Relaxed structures: Pb(111) on ZrO2(−111) (baddeleyite structure)

The metal film is strained to fit the substrate, and the learned potential PET-MAD placed it. DFT then relaxed the substrate's upper half and the film's two nearest planes, with the rest of the film rigid.

The strained film alone (48 Pb atoms), relaxed in r2SCAN+rVV10:
48
Lattice="3.2547 6.5657 0 -17.0091 6.5657 0 0 0 30.9215" pbc="T T F"
Pb -4.616 2.531 16.811
Pb -1.013 3.06 16.838
Pb -10.334 4.672 16.84
Pb -6.626 5.285 16.808
Pb -2.991 5.822 16.838
Pb 0.623 6.344 16.831
Pb -15.967 6.912 16.834
Pb -12.351 7.422 16.802
Pb -8.69 7.999 16.827
Pb -5.021 8.557 16.817
Pb -14.333 10.186 16.823
Pb -10.724 10.72 16.836
Pb -2.665 1.878 19.499
Pb 0.998 2.434 19.478
Pb -8.295 4.114 19.458
Pb -4.67 4.626 19.492
Pb -1.044 5.16 19.505
Pb 2.628 5.71 19.494
Pb -14.001 6.252 19.506
Pb -10.358 6.812 19.483
Pb -6.675 7.374 19.487
Pb -3.037 7.932 19.476
Pb -12.387 9.524 19.485
Pb -8.739 10.077 19.495
Pb -0.586 1.227 22.33
Pb -6.255 3.416 22.33
Pb -2.607 3.963 22.33
Pb 1.042 4.51 22.33
Pb -11.925 5.604 22.33
Pb -8.277 6.152 22.33
Pb -4.628 6.699 22.33
Pb -0.98 7.246 22.33
Pb -13.946 8.34 22.33
Pb -10.298 8.887 22.33
Pb -6.649 9.434 22.33
Pb -12.319 11.623 22.33
Pb -4.366 2.686 25.19
Pb -0.717 3.233 25.19
Pb -10.035 4.875 25.19
Pb -6.387 5.422 25.19
Pb -2.738 5.969 25.19
Pb 0.91 6.516 25.19
Pb -15.705 7.063 25.19
Pb -12.056 7.611 25.19
Pb -8.408 8.158 25.19
Pb -4.759 8.705 25.19
Pb -14.077 10.346 25.19
Pb -10.429 10.893 25.19

The substrate's slab alone (72 O and 36 Zr atoms), relaxed in r2SCAN+rVV10:
108
Lattice="3.2547 6.5657 0 -17.0091 6.5657 0 0 0 30.9215" pbc="T T F"
O -15.281 8.137 5.5
O -8.527 8.137 5.5
O -1.772 8.138 5.5
O -2.052 2.448 5.938
O -12.307 9.013 5.938
O -5.552 9.013 5.938
O -10.285 5.801 6.017
O -3.531 5.801 6.017
O -13.785 12.367 6.017
Zr -0.043 1.498 6.373
O -6.641 3.634 6.358
O 0.113 3.634 6.358
Zr -10.298 8.064 6.373
Zr -3.543 8.064 6.373
O -10.141 10.199 6.358
Zr -8.654 4.407 6.643
Zr -1.899 4.407 6.643
Zr -12.154 10.973 6.643
O -14.039 6 6.698
O -7.284 6 6.698
O -0.529 6 6.698
Zr -3.656 1.501 6.938
Zr -12.073 5.115 6.913
Zr -5.319 5.115 6.913
Zr 1.436 5.115 6.913
Zr -13.91 8.067 6.938
Zr -7.156 8.067 6.938
O -3.859 3.671 7.44
O -14.113 10.236 7.44
O -7.359 10.236 7.44
O -11.909 7.091 7.634
O -5.155 7.091 7.634
O 1.6 7.091 7.634
O -15.879 8.015 7.989
O -9.124 8.015 7.989
O -2.369 8.016 7.989
O -8.408 4.09 8.623
O -1.653 4.09 8.623
O -11.908 10.656 8.623
O -12.359 4.805 9.001
O -5.605 4.805 9.001
O 1.15 4.805 9.001
O -3.384 1.708 9.226
O -13.639 8.273 9.226
O -6.884 8.273 9.226
Zr -3.63 3.917 9.546
Zr -13.884 10.483 9.546
Zr -7.13 10.483 9.546
O -10.166 5.962 9.634
O -3.412 5.962 9.634
O -13.666 12.528 9.634
Zr -12.134 6.855 9.808
Zr -5.38 6.855 9.808
Zr 1.375 6.855 9.808
Zr -15.62 7.52 9.969
Zr -8.865 7.52 9.969
Zr -2.111 7.52 9.969
O -0.58 1.872 10.137
O -10.835 8.438 10.137
O -4.08 8.438 10.137
Zr -7.132 3.922 10.245
Zr -0.378 3.922 10.245
Zr -10.632 10.488 10.245
O -14.091 6.104 10.552
O -7.337 6.104 10.552
O -0.582 6.104 10.552
O -5.141 3.013 10.78
O -15.396 9.578 10.78
O -8.641 9.578 10.78
O -9.097 3.739 11.163
O -2.342 3.739 11.163
O -12.597 10.305 11.163
O -11.868 6.373 11.793
O -5.114 6.373 11.793
O 1.641 6.373 11.793
O -15.835 7.287 12.139
O -9.08 7.287 12.139
O -2.325 7.287 12.139
O -6.887 4.152 12.352
O -0.132 4.152 12.352
O -10.386 10.717 12.352
Zr -5.42 2.703 12.861
Zr 1.335 2.703 12.861
Zr -13.833 6.318 12.851
Zr -7.079 6.318 12.851
Zr -0.324 6.318 12.851
Zr -8.92 9.269 12.861
O -3.456 1.82 13.087
Zr -8.843 3.414 13.143
Zr -2.088 3.414 13.143
O -13.711 8.385 13.087
O -6.956 8.385 13.087
Zr -12.342 9.98 13.143
O -4.1 4.186 13.422
Zr -10.692 6.323 13.407
Zr -3.937 6.323 13.407
Zr 2.817 6.323 13.407
O -14.355 10.751 13.422
O -7.6 10.751 13.422
O -0.452 2.013 13.759
O -10.706 8.579 13.759
O -3.951 8.579 13.759
O -8.689 5.374 13.851
O -1.935 5.374 13.851
O -12.189 11.94 13.851
O -12.464 6.25 14.286
O -5.71 6.25 14.286
O 1.045 6.25 14.286

The strained film alone (48 Pb atoms), relaxed in r2SCAN+rVV10:
48
Lattice="3.2547 6.5657 0 -17.0091 6.5657 0 0 0 30.9215" pbc="T T F"
Pb -4.804 2.361 16.806
Pb -1.156 2.908 16.806
Pb -10.474 4.549 16.807
Pb -6.826 5.096 16.806
Pb -3.177 5.643 16.806
Pb 0.471 6.191 16.806
Pb -16.144 6.738 16.806
Pb -12.495 7.285 16.806
Pb -8.847 7.832 16.807
Pb -5.198 8.379 16.806
Pb -14.517 10.021 16.806
Pb -10.868 10.568 16.806
Pb -2.808 1.745 19.457
Pb 0.841 2.292 19.457
Pb -8.478 3.934 19.457
Pb -4.829 4.481 19.457
Pb -1.181 5.028 19.457
Pb 2.468 5.575 19.457
Pb -14.147 6.122 19.457
Pb -10.499 6.669 19.457
Pb -6.85 7.217 19.457
Pb -3.202 7.764 19.457
Pb -12.52 9.405 19.457
Pb -8.871 9.952 19.457
Pb -0.722 1.113 22.275
Pb -6.391 3.301 22.275
Pb -2.743 3.848 22.275
Pb 0.906 4.396 22.275
Pb -12.061 5.49 22.275
Pb -8.413 6.037 22.275
Pb -4.764 6.584 22.275
Pb -1.115 7.131 22.275
Pb -14.082 8.226 22.275
Pb -10.434 8.773 22.275
Pb -6.785 9.32 22.275
Pb -12.455 11.508 22.275
Pb -4.501 2.572 25.135
Pb -0.853 3.119 25.135
Pb -10.171 4.76 25.135
Pb -6.523 5.307 25.135
Pb -2.874 5.855 25.135
Pb 0.774 6.402 25.135
Pb -15.841 6.949 25.135
Pb -12.192 7.496 25.135
Pb -8.544 8.043 25.135
Pb -4.895 8.59 25.135
Pb -14.213 10.232 25.135
Pb -10.565 10.779 25.135
